Relaxed structures: MgH4O2I2

In MgH4O2I2, one I atom in 6 was replaced by S, Se or Te. All runs used one cell of 27 atoms, in which the atoms and the lattice relaxed.

MgH4O2I2 (C2/m), relaxed in HSE06 (our DFT code):
{"group": "C2/m", "cell": {"a": 10.08, "b": 9.087, "c": 4.26, "beta": 114.43}, "sites": [["H", "8j", 0.085, 0.2852, 0.0881], ["I", "4i", 0.2256, 0, 0.7197], ["Mg", "2a", 0, 0, 0], ["O", "4g", 0, 0.2216, 0]]}

MgH4O2I2 (C2/m), relaxed in PBEsol (our DFT code):
{"group": "C2/m", "cell": {"a": 9.98, "b": 8.869, "c": 4.214, "beta": 114.62}, "sites": [["H", "8j", 0.0875, 0.2926, 0.0892], ["I", "4i", 0.2277, 0, 0.7242], ["Mg", "2a", 0, 0, 0], ["O", "4g", 0, 0.2259, 0]]}

MgH4O2I2 (C2/m), relaxed in LDA (SIESTA):
{"group": "C2/m", "cell": {"a": 9.767, "b": 8.62, "c": 4.062, "beta": 114.11}, "sites": [["H", "8j", 0.0905, 0.2985, 0.0923], ["I", "4i", 0.2329, 0, 0.7285], ["Mg", "2a", 0, 0, 0], ["O", "4g", 0, 0.2286, 0]]}

S substituting for I in MgH4O2I2 (C2/m), 1 in 6, spin-polarized, relaxed in HSE06 (our DFT code):
27
Lattice="0 -8.8773 0 1.9577 4.4386 7.5231 -6.6802 -4.4386 4.1532" pbc="T T T"
O -0.001 -6.863 0.127
O -0.001 -2.015 0.127
Mg 0.047 0 0.2
I -3.985 -4.439 2.997
H -2.251 -6.316 3.542
H -2.251 -2.561 3.542
O -1.493 -6.865 3.8
O -1.493 -2.013 3.8
Mg -1.404 0 3.775
H -0.819 -6.267 4.163
H -0.819 -2.61 4.163
H -5.931 -10.706 4.444
H -5.931 -7.049 4.444
I 0.841 -4.439 4.853
I -4.23 -8.877 5.028
I -0.444 0 6.603
S -5.797 -4.439 6.775
H 1.214 -1.873 7.355
H 1.214 1.873 7.355
H -3.917 -6.264 7.499
H -3.917 -2.613 7.499
Mg -3.181 -8.877 7.77
O -3.194 -6.843 7.765
O -3.194 -2.035 7.765
H -2.456 -6.27 8.036
H -2.456 -2.607 8.036
I -0.817 -4.439 8.655

S substituting for I in MgH4O2I2 (C2/m), 1 in 6, spin-polarized, relaxed in r2SCAN (our DFT code):
27
Lattice="0 -8.7862 0 1.9729 4.3931 7.4953 -6.6689 -4.3931 4.1214" pbc="T T T"
O -0.007 -6.782 0.15
O -0.007 -2.004 0.15
Mg 0.054 0 0.213
I -3.972 -4.393 2.978
H -2.235 -6.234 3.499
H -2.235 -2.552 3.499
O -1.472 -6.781 3.757
O -1.472 -2.005 3.757
Mg -1.387 0 3.756
H -0.805 -6.18 4.135
H -0.805 -2.607 4.135
H -5.923 -10.574 4.421
H -5.923 -6.998 4.421
I 0.848 -4.393 4.839
I -4.217 -8.786 4.986
I -0.424 0 6.573
S -5.759 -4.393 6.747
H 1.22 -1.841 7.342
H 1.22 1.841 7.342
H -3.91 -6.171 7.458
H -3.91 -2.615 7.458
Mg -3.17 -8.786 7.725
O -3.187 -6.758 7.722
O -3.187 -2.028 7.722
H -2.445 -6.188 7.998
H -2.445 -2.598 7.998
I -0.799 -4.393 8.621

Se substituting for I in MgH4O2I2 (C2/m), 1 in 6, spin-polarized, relaxed in HSE06 (our DFT code):
27
Lattice="0 -8.8378 0 1.9773 4.4189 7.5938 -6.7234 -4.4189 4.1861" pbc="T T T"
O -0.008 -6.822 0.08
O -0.008 -2.016 0.08
Mg 0.029 0 0.137
I -4.022 -4.419 2.999
H -2.284 -6.267 3.592
H -2.284 -2.571 3.592
Mg -1.47 0 3.847
O -1.536 -6.823 3.863
O -1.536 -2.015 3.863
H -0.852 -6.232 4.22
H -0.852 -2.606 4.22
H -5.981 -10.652 4.45
H -5.981 -7.024 4.45
I 0.858 -4.419 4.887
I -4.264 -8.838 5.095
I -0.461 0 6.66
Se -5.759 -4.419 6.859
H 1.229 -1.847 7.385
H 1.229 1.847 7.385
H -3.894 -6.212 7.579
H -3.894 -2.626 7.579
Mg -3.19 -8.838 7.842
O -3.183 -6.808 7.845
O -3.183 -2.03 7.845
H -2.436 -6.251 8.124
H -2.436 -2.587 8.124
I -0.786 -4.419 8.756

Se substituting for I in MgH4O2I2 (C2/m), 1 in 6, spin-polarized, relaxed in PBEsol (our DFT code):
27
Lattice="0 -8.5406 0 1.9657 4.2703 7.5277 -6.6543 -4.2703 4.1419" pbc="T T T"
O -0.009 -6.54 0.097
O -0.009 -2.001 0.097
I -3.972 -4.27 2.952
H -2.271 -5.976 3.534
H -2.271 -2.565 3.534
O -1.507 -6.54 3.814
O -1.507 -2.001 3.814
Mg -1.423 0 3.808
H -0.806 -5.935 4.17
H -0.806 -2.605 4.17
Mg -6.607 -4.27 4.301
H -5.903 -10.206 4.44
H -5.903 -6.875 4.44
I 0.847 -4.27 4.868
I -4.211 -8.541 5.032
I -0.449 0 6.606
Se -5.648 -4.27 6.807
H 1.201 -1.705 7.322
H 1.201 1.705 7.322
H -3.888 -5.9 7.489
H -3.888 -2.641 7.489
Mg -3.167 -8.541 7.761
O -3.17 -6.519 7.761
O -3.17 -2.021 7.761
H -2.405 -5.957 8.053
H -2.405 -2.583 8.053
I -0.769 -4.27 8.684

Se substituting for I in MgH4O2I2 (C2/m), 1 in 6, spin-polarized, relaxed in r2SCAN (our DFT code):
27
Lattice="0 -8.7509 0 1.9962 4.3755 7.5592 -6.7131 -4.3755 4.1475" pbc="T T T"
O -0.01 -6.745 0.09
O -0.01 -2.006 0.09
Mg 0.038 0 0.148
I -4.01 -4.375 2.972
H -2.274 -6.19 3.557
H -2.274 -2.561 3.557
O -1.522 -6.744 3.832
O -1.522 -2.007 3.832
Mg -1.448 0 3.823
H -0.839 -6.149 4.188
H -0.839 -2.602 4.188
H -5.973 -10.525 4.419
H -5.973 -6.977 4.419
I 0.865 -4.375 4.866
I -4.252 -8.751 5.05
I -0.44 0 6.628
Se -5.722 -4.375 6.819
H 1.242 -1.814 7.357
H 1.242 1.814 7.357
H -3.88 -6.123 7.526
H -3.88 -2.628 7.526
Mg -3.176 -8.751 7.79
O -3.17 -6.728 7.793
O -3.17 -2.023 7.793
H -2.42 -6.173 8.076
H -2.42 -2.578 8.076
I -0.764 -4.375 8.71

Te substituting for I in MgH4O2I2 (C2/m), 1 in 6, spin-polarized, relaxed in HSE06 (our DFT code):
27
Lattice="0 -9.1683 0 2.0251 4.5841 7.3958 -6.6347 -4.5841 4.0128" pbc="T T T"
O -0.055 -7.147 0.067
O -0.055 -2.021 0.067
I -3.964 -4.584 3.06
H -2.284 -6.554 3.552
H -2.284 -2.615 3.552
Mg -1.564 -9.168 3.672
O -1.534 -7.147 3.716
O -1.534 -2.021 3.716
H -0.782 -6.594 3.978
H -0.782 -2.575 3.978
H -5.942 -11.182 4.362
H -5.942 -7.155 4.362
I 0.828 -4.584 4.705
I -4.257 -9.168 4.887
I -0.29 0 6.368
Te -5.257 -4.584 6.798
H 1.29 -1.966 7.115
H 1.29 1.966 7.115
H -3.758 -6.564 7.36
Mg 1.913 -4.584 7.443
H -3.758 -2.604 7.36
Mg -3.129 -9.168 7.573
O -3.04 -7.178 7.624
O -3.04 -1.99 7.624
H -2.292 -6.624 7.893
H -2.292 -2.545 7.893
I -0.777 -4.584 8.463

Te substituting for I in MgH4O2I2 (C2/m), 1 in 6, spin-polarized, relaxed in r2SCAN (our DFT code):
27
Lattice="0 -9.1388 0 2.0235 4.5694 7.3448 -6.6039 -4.5694 3.9781" pbc="T T T"
O -0.05 -7.125 0.067
O -0.05 -2.014 0.067
I -3.921 -4.569 3.036
H -2.271 -6.529 3.519
H -2.271 -2.61 3.519
Mg -1.55 -9.139 3.638
O -1.521 -7.126 3.69
O -1.521 -2.013 3.69
H -0.769 -6.569 3.954
H -0.769 -2.57 3.954
H -5.909 -11.139 4.334
H -5.909 -7.138 4.334
I 0.805 -4.569 4.672
I -4.257 -9.139 4.84
I -0.266 0 6.331
Te -5.218 -4.569 6.742
H 1.293 -1.956 7.057
H 1.293 1.956 7.057
H -3.744 -6.533 7.301
H -3.744 -2.605 7.301
Mg 1.914 -4.569 7.404
Mg -3.121 -9.139 7.515
O -3.026 -7.155 7.567
O -3.026 -1.984 7.567
H -2.275 -6.6 7.836
H -2.275 -2.539 7.836
I -0.785 -4.569 8.39
